Relaxed structures: I4/mmm ZrAl3(001) on Fm-3m NbN(100)

5 cells of ZrAl3(001) on 8 of NbN(100), with [120] along [001]; the film is strained by −1.4% and −1.4% in the plane and +0.9% along its normal. The learned potential PET-MAD placed the film on the substrate, for up to three pairs of terminations. DFT then relaxed up to 6 Å on each side of the interface, with the rest of the substrate held and the rest of the film rigid, and the same atoms of each slab alone.

The interface (60 Al, 48 N, 48 Nb and 20 Zr atoms), relaxed in r2SCAN+rVV10:
176
Lattice="6.2286 6.2286 0 -6.2286 6.2286 0 0 0 43.2" pbc="T T F"
N -3.106 3.116 7.285
N 0.008 3.116 7.285
N -6.221 6.23 7.285
N -3.106 6.23 7.285
N 0.008 6.23 7.285
N 3.122 6.23 7.285
N -3.106 9.345 7.285
N 0.008 9.345 7.285
Nb -1.551 1.558 7.56
Nb -4.666 4.672 7.56
Nb -1.551 4.672 7.56
Nb 1.563 4.672 7.56
Nb -4.666 7.786 7.56
Nb -1.551 7.786 7.56
Nb 1.563 7.786 7.56
Nb -1.551 10.9 7.56
Nb 0.001 0.001 9.483
Nb -3.113 3.116 9.483
Nb 0.001 3.116 9.483
Nb 3.115 3.116 9.483
Nb -3.113 6.23 9.483
Nb 0.001 6.23 9.483
Nb 3.115 6.23 9.483
Nb 0.001 9.344 9.483
N -1.556 1.559 9.671
N 1.558 1.559 9.671
N -4.67 4.673 9.671
N -1.556 4.673 9.671
N 1.558 4.673 9.671
N 4.673 4.673 9.671
N -1.556 7.788 9.671
N 1.558 7.788 9.671
N 0 0 11.836
Nb -1.557 1.557 11.836
Nb 1.557 1.557 11.836
N -3.114 3.114 11.836
N 0 3.114 11.836
N 3.114 3.114 11.836
Nb -4.671 4.671 11.836
Nb -1.557 4.671 11.836
Nb 1.557 4.671 11.836
Nb 4.671 4.671 11.836
N -3.114 6.229 11.836
N 0 6.229 11.836
N 3.114 6.229 11.836
Nb -1.557 7.786 11.836
Nb 1.557 7.786 11.836
N 0 9.343 11.836
N 1.375 1.557 13.939
N 4.495 4.667 13.943
Nb -0.218 3.123 13.975
Nb -2.887 3.162 13.992
N -4.486 4.694 14.047
Nb 0.195 6.247 13.992
Nb 2.924 6.237 13.992
Nb -3.081 6.41 13.989
N 1.589 8 13.951
Nb -3.126 9.165 14.014
Nb 0.016 9.523 14.002
Nb -0.005 12.278 14.019
N 1.557 4.509 14.059
N -1.528 4.867 14.105
N 4.668 7.62 14.059
N -1.382 7.817 14.075
N 0.11 3.112 16.14
Nb 1.571 7.654 16.09
Nb -4.506 7.777 16.08
Nb -1.39 10.91 16.07
N 0.061 0.103 16.179
N 3.14 3.23 16.163
N -3.089 6.126 16.218
N -0.082 6.225 16.213
N 3.237 6.234 16.158
N 0.01 9.219 16.15
N 3.039 9.352 16.178
Nb -1.542 1.657 16.272
Nb 1.552 4.735 16.292
Nb -1.613 7.766 16.313
Nb 1.486 10.913 16.259
Nb -1.529 4.599 16.38
N 1.525 1.593 18.199
N 4.684 4.688 18.195
N 1.573 7.857 18.211
Nb -0.147 0.273 18.341
Nb -0.064 3.143 18.349
Nb 2.844 6.115 18.305
Nb -2.981 9.077 18.311
Nb 0.241 9.543 18.297
Nb -3.023 3.127 18.385
Nb 0.099 6.22 18.418
Nb -3.105 6.314 18.423
N 1.603 4.436 18.519
N -4.686 4.905 18.505
N -1.29 7.842 18.526
N -1.554 4.752 18.627
N 4.476 7.76 18.553
Al 4.659 4.683 20.2
Zr 2.11 3.668 20.847
Zr -0.564 8.361 20.818
Zr -1.576 4.696 20.862
Zr -5.266 5.697 20.873
Zr 3.611 7.192 20.915
Al -0.17 2.143 21.034
Al 2.132 9.484 21.04
Al 0.956 6.103 21.097
Al -3.007 7.218 21.085
Al 1.527 1.571 23.022
Al -2.146 2.795 23.009
Al 0.304 4.103 23.009
Al -3.462 5.245 23.012
Al 2.816 5.338 23.003
Al 5.323 6.502 23
Al -1.007 6.567 23.011
Al 1.536 7.803 23.027
Al -2.247 9.075 22.985
Al 0.252 10.23 22.991
Zr 2.161 3.447 25.064
Zr -1.58 4.675 25.064
Zr -5.32 5.905 25.062
Zr 3.422 7.164 25.06
Zr -0.351 8.416 25.066
Al -0.323 2.183 25.18
Al 4.651 4.675 25.221
Al 0.914 5.933 25.174
Al -2.836 7.17 25.171
Al 2.155 9.648 25.177
Al 1.537 1.563 27.333
Al -2.2 2.808 27.333
Al 0.289 4.051 27.333
Al -3.448 5.297 27.333
Al 2.782 5.3 27.333
Al -0.955 6.545 27.333
Al 5.272 6.543 27.333
Al 1.534 7.789 27.333
Al -2.203 9.034 27.333
Al 0.291 10.283 27.333
Al 2.156 3.428 29.5
Al -1.581 4.674 29.5
Al -5.319 5.919 29.5
Al 3.402 7.165 29.5
Al -0.336 8.411 29.5
Zr -0.335 2.182 29.596
Zr 4.648 4.674 29.596
Zr 0.911 5.92 29.596
Zr -2.826 7.165 29.596
Zr 2.157 9.657 29.596
Al 1.53 1.559 31.64
Al -2.207 2.804 31.64
Al 0.284 4.051 31.641
Al -3.453 5.297 31.641
Al 2.776 5.296 31.64
Al -0.961 6.542 31.64
Al 5.267 6.543 31.641
Al 1.53 7.788 31.641
Al -2.207 9.034 31.641
Al 0.285 10.279 31.64
Zr -0.338 2.181 33.697
Zr 4.644 4.673 33.697
Zr 0.907 5.919 33.697
Zr -2.83 7.164 33.697
Zr 2.153 9.656 33.697
Al 2.152 3.428 33.785
Al -1.585 4.673 33.785
Al -5.323 5.919 33.785
Al 3.397 7.165 33.785
Al -0.34 8.41 33.785
Al 1.527 1.558 35.917
Al -2.21 2.804 35.917
Al 0.286 4.05 35.915
Al -3.451 5.295 35.915
Al 2.773 5.295 35.917
Al -0.964 6.541 35.917
Al 5.269 6.541 35.915
Al 1.532 7.787 35.915
Al -2.206 9.033 35.915
Al 0.281 10.278 35.917

The strained slab of I4/mmm ZrAl3(001) alone (60 Al and 20 Zr atoms), relaxed in r2SCAN+rVV10:
80
Lattice="6.2286 6.2286 0 -6.2286 6.2286 0 0 0 28.8" pbc="T T F"
Al -0.318 2.173 6.782
Al 4.665 4.664 6.782
Al 0.928 5.91 6.782
Al -2.809 7.155 6.782
Al 2.174 9.647 6.782
Zr 2.174 3.419 7.011
Zr -1.564 4.664 7.011
Zr -5.301 5.91 7.011
Zr 3.419 7.156 7.011
Zr -0.318 8.402 7.011
Al 1.551 1.55 8.984
Al -2.186 2.796 8.984
Al 0.305 4.041 8.984
Al -3.432 5.287 8.984
Al 2.796 5.287 8.984
Al -0.941 6.533 8.984
Al 5.288 6.533 8.984
Al 1.551 7.779 8.984
Al -2.186 9.024 8.984
Al 0.305 10.27 8.984
Zr 2.174 3.419 11.039
Zr -1.563 4.665 11.039
Zr -5.301 5.91 11.039
Zr 3.419 7.156 11.039
Zr -0.318 8.402 11.039
Al -0.318 2.173 11.156
Al 4.665 4.664 11.156
Al 0.928 5.91 11.156
Al -2.809 7.156 11.156
Al 2.174 9.647 11.156
Al 1.552 1.552 13.32
Al -2.185 2.798 13.32
Al 0.304 4.041 13.32
Al -3.433 5.287 13.32
Al 2.798 5.289 13.32
Al -0.939 6.535 13.32
Al 5.287 6.532 13.32
Al 1.55 7.778 13.32
Al -2.187 9.024 13.32
Al 0.307 10.272 13.32
Al 2.171 3.417 15.487
Al -1.566 4.663 15.487
Al -5.303 5.909 15.487
Al 3.417 7.155 15.487
Al -0.32 8.4 15.487
Zr -0.319 2.172 15.582
Zr 4.664 4.663 15.582
Zr 0.926 5.909 15.582
Zr -2.811 7.155 15.582
Zr 2.172 9.646 15.582
Al 1.546 1.548 17.627
Al -2.191 2.794 17.627
Al 0.3 4.041 17.628
Al -3.437 5.286 17.628
Al 2.792 5.285 17.627
Al -0.946 6.531 17.627
Al 5.283 6.532 17.628
Al 1.546 7.778 17.628
Al -2.191 9.024 17.628
Al 0.3 10.268 17.627
Zr -0.323 2.171 19.683
Zr 4.66 4.662 19.683
Zr 0.923 5.908 19.683
Zr -2.814 7.154 19.683
Zr 2.169 9.645 19.683
Al 2.167 3.417 19.771
Al -1.57 4.663 19.771
Al -5.307 5.908 19.771
Al 3.413 7.154 19.771
Al -0.324 8.4 19.771
Al 1.543 1.548 21.903
Al -2.194 2.793 21.903
Al 0.301 4.039 21.902
Al -3.436 5.285 21.902
Al 2.788 5.285 21.903
Al -0.949 6.531 21.903
Al 5.284 6.531 21.902
Al 1.547 7.776 21.902
Al -2.19 9.022 21.902
Al 0.297 10.268 21.903

The interface (60 Al, 48 N, 48 Nb and 20 Zr atoms), relaxed in r2SCAN+rVV10:
176
Lattice="6.2286 6.2286 0 -6.2286 6.2286 0 0 0 43.2" pbc="T T F"
N -3.106 3.116 7.299
N 0.008 3.116 7.299
N -6.221 6.23 7.299
N -3.106 6.23 7.299
N 0.008 6.23 7.299
N 3.122 6.23 7.299
N -3.106 9.345 7.299
N 0.008 9.345 7.299
Nb -1.551 1.558 7.574
Nb -4.666 4.672 7.574
Nb -1.551 4.672 7.574
Nb 1.563 4.672 7.574
Nb -4.666 7.786 7.574
Nb -1.551 7.786 7.574
Nb 1.563 7.786 7.574
Nb -1.551 10.9 7.574
Nb 0.001 0.001 9.496
Nb -3.113 3.116 9.496
Nb 0.001 3.116 9.496
Nb 3.115 3.116 9.496
Nb -3.113 6.23 9.496
Nb 0.001 6.23 9.496
Nb 3.115 6.23 9.496
Nb 0.001 9.344 9.496
N -1.556 1.559 9.684
N 1.558 1.559 9.684
N -4.67 4.673 9.684
N -1.556 4.673 9.684
N 1.558 4.673 9.684
N 4.673 4.673 9.684
N -1.556 7.788 9.684
N 1.558 7.788 9.684
N 0 0 11.85
Nb -1.557 1.557 11.85
Nb 1.557 1.557 11.85
N -3.114 3.114 11.85
N 0 3.114 11.85
N 3.114 3.114 11.85
Nb -4.671 4.671 11.85
Nb -1.557 4.671 11.85
Nb 1.557 4.671 11.85
Nb 4.671 4.671 11.85
N -3.114 6.229 11.85
N 0 6.229 11.85
N 3.114 6.229 11.85
Nb -1.557 7.786 11.85
Nb 1.557 7.786 11.85
N 0 9.343 11.85
N 1.554 1.766 13.989
Nb -2.969 3.121 14.043
Nb 3.107 3.33 14.011
N -1.581 4.868 13.971
Nb 3.131 6.009 13.992
Nb -6.009 6.231 13.997
Nb -3.327 6.243 14.008
Nb 0.005 6.402 14.03
N 4.684 7.624 13.95
N -1.732 7.803 13.965
N 1.745 7.775 13.995
N -1.36 10.897 14.013
Nb -0.174 3.157 14.06
N 1.399 4.685 14.116
Nb 0.021 9.181 14.063
N 1.566 10.748 14.122
Nb -1.544 1.695 16.08
Nb -1.554 4.563 16.121
Nb -4.678 7.664 16.143
Nb -1.426 7.795 16.108
Nb 4.548 4.669 16.195
N 0.017 6.131 16.224
N -3 6.235 16.176
N 6.118 6.226 16.174
N 3.135 6.345 16.155
Nb 1.451 7.774 16.177
N -3.122 9.218 16.177
N 0.002 9.466 16.242
N 0.118 3.139 16.251
N 3.011 9.344 16.262
Nb 1.679 4.679 16.415
Nb -4.659 4.779 16.425
N 4.644 7.74 18.206
N 1.574 1.622 18.299
N -1.581 4.69 18.266
Nb 6.2 6.25 18.346
N 1.6 7.724 18.342
N -1.609 7.779 18.251
N -1.457 10.912 18.347
Nb -0.066 2.987 18.418
Nb -0.132 6.221 18.43
Nb 3.099 6.244 18.354
Nb -3.222 6.325 18.38
Nb 0.045 9.141 18.42
Nb -2.987 9.45 18.37
Nb -2.947 3.096 18.457
N 1.517 4.643 18.67
N 1.555 10.842 18.674
Al 1.452 4.711 20.643
Al 1.482 10.925 20.641
Al 0.204 1.011 20.962
Al -1.126 3.438 20.959
Al 3.992 5.931 20.985
Al -2.208 5.989 20.997
Al 0.169 7.258 21.006
Al 2.698 8.345 20.992
Al -3.474 8.369 20.989
Al -1.096 9.635 20.999
Al 3.328 4.074 23.039
Al -0.431 5.312 23.04
Al -4.158 6.576 23.031
Al 4.564 7.808 23.025
Al 0.832 9.047 23.043
Zr 0.848 2.843 23.078
Zr -2.928 4.096 23.1
Zr 2.047 6.549 23.111
Zr -0.404 11.522 23.092
Zr -1.66 7.808 23.197
Al 0.199 0.962 25.168
Al -1.042 3.443 25.168
Al 1.448 4.691 25.178
Al -2.287 5.93 25.194
Al 3.945 5.946 25.173
Al 0.214 7.183 25.198
Al -3.545 8.429 25.192
Al 2.704 8.432 25.175
Al -1.04 9.688 25.196
Al 1.451 10.928 25.178
Zr 0.829 2.826 27.225
Zr -2.909 4.072 27.225
Zr 2.074 6.563 27.225
Zr -1.663 7.809 27.225
Zr -0.417 11.546 27.225
Al 3.319 4.071 27.323
Al -0.418 5.317 27.323
Al -4.155 6.563 27.323
Al 4.565 7.809 27.323
Al 0.828 9.054 27.323
Al 0.207 0.96 29.489
Al -1.041 3.448 29.489
Al 1.453 4.697 29.489
Al -2.285 5.942 29.489
Al 3.942 5.94 29.489
Al 0.204 7.186 29.489
Al -3.533 8.431 29.489
Al 2.698 8.434 29.489
Al -1.039 9.68 29.489
Al 1.45 10.923 29.489
Al 0.828 2.823 31.599
Al -2.909 4.069 31.599
Al 2.074 6.56 31.599
Al -1.663 7.806 31.599
Al -0.418 11.543 31.599
Zr 3.321 4.069 31.757
Zr -0.416 5.314 31.757
Zr -4.154 6.56 31.757
Zr 4.566 7.806 31.757
Zr 0.829 9.051 31.757
Al 0.204 0.956 33.789
Al -1.041 3.447 33.789
Al 1.449 4.693 33.789
Al -2.288 5.939 33.789
Al 3.942 5.939 33.789
Al 0.205 7.184 33.789
Al -3.532 8.43 33.789
Al 2.695 8.43 33.789
Al -1.042 9.676 33.789
Al 1.451 10.921 33.789
Zr 3.315 4.067 35.757
Zr -0.422 5.313 35.757
Zr -4.159 6.559 35.757
Zr 4.561 7.805 35.757
Zr 0.823 9.05 35.757
Al 0.824 2.824 35.912
Al -2.913 4.07 35.912
Al 2.07 6.561 35.912
Al -1.667 7.807 35.912
Al -0.421 11.544 35.912

The strained slab of I4/mmm ZrAl3(001) alone (60 Al and 20 Zr atoms), relaxed in r2SCAN+rVV10:
80
Lattice="6.2286 6.2286 0 -6.2286 6.2286 0 0 0 28.8" pbc="T T F"
Al 0.256 0.943 6.924
Al -0.99 3.434 6.924
Al 1.502 4.68 6.923
Al -2.236 5.925 6.924
Al 3.993 5.926 6.924
Al 0.256 7.171 6.924
Al -3.482 8.417 6.923
Al 2.747 8.417 6.924
Al -0.99 9.663 6.924
Al 1.501 10.909 6.924
Al 3.37 4.057 9.027
Al -0.367 5.303 9.027
Al -4.104 6.549 9.027
Al 4.616 7.795 9.027
Al 0.879 9.04 9.027
Zr 0.879 2.812 9.101
Zr -2.858 4.057 9.101
Zr 2.125 6.549 9.101
Zr -1.612 7.795 9.101
Zr -0.367 11.532 9.101
Al 0.256 0.944 11.174
Al -0.989 3.434 11.174
Al 1.502 4.681 11.174
Al -2.235 5.926 11.175
Al 3.994 5.926 11.174
Al 0.257 7.171 11.174
Al -3.481 8.417 11.174
Al 2.748 8.418 11.175
Al -0.99 9.663 11.175
Al 1.502 10.909 11.174
Zr 0.881 2.812 13.217
Zr -2.856 4.058 13.217
Zr 2.127 6.549 13.217
Zr -1.611 7.795 13.217
Zr -0.365 11.532 13.217
Al 3.372 4.058 13.315
Al -0.366 5.303 13.315
Al -4.103 6.549 13.315
Al 4.617 7.795 13.315
Al 0.88 9.04 13.315
Al 0.259 0.946 15.48
Al -0.989 3.434 15.48
Al 1.505 4.683 15.48
Al -2.232 5.928 15.48
Al 3.994 5.926 15.48
Al 0.257 7.172 15.48
Al -3.48 8.417 15.48
Al 2.751 8.42 15.48
Al -0.986 9.666 15.48
Al 1.503 10.909 15.48
Al 0.88 2.809 17.591
Al -2.857 4.055 17.591
Al 2.126 6.546 17.591
Al -1.611 7.792 17.591
Al -0.365 11.529 17.591
Zr 3.373 4.055 17.749
Zr -0.364 5.3 17.749
Zr -4.101 6.546 17.749
Zr 4.619 7.792 17.749
Zr 0.882 9.037 17.749
Al 0.256 0.942 19.78
Al -0.988 3.433 19.781
Al 1.502 4.679 19.78
Al -2.235 5.925 19.78
Al 3.994 5.925 19.781
Al 0.257 7.17 19.781
Al -3.48 8.416 19.781
Al 2.748 8.416 19.78
Al -0.99 9.662 19.78
Al 1.503 10.908 19.781
Zr 3.367 4.054 21.748
Zr -0.37 5.299 21.748
Zr -4.107 6.545 21.748
Zr 4.613 7.791 21.748
Zr 0.876 9.036 21.748
Al 0.877 2.81 21.904
Al -2.861 4.056 21.904
Al 2.122 6.547 21.904
Al -1.615 7.793 21.904
Al -0.369 11.53 21.904
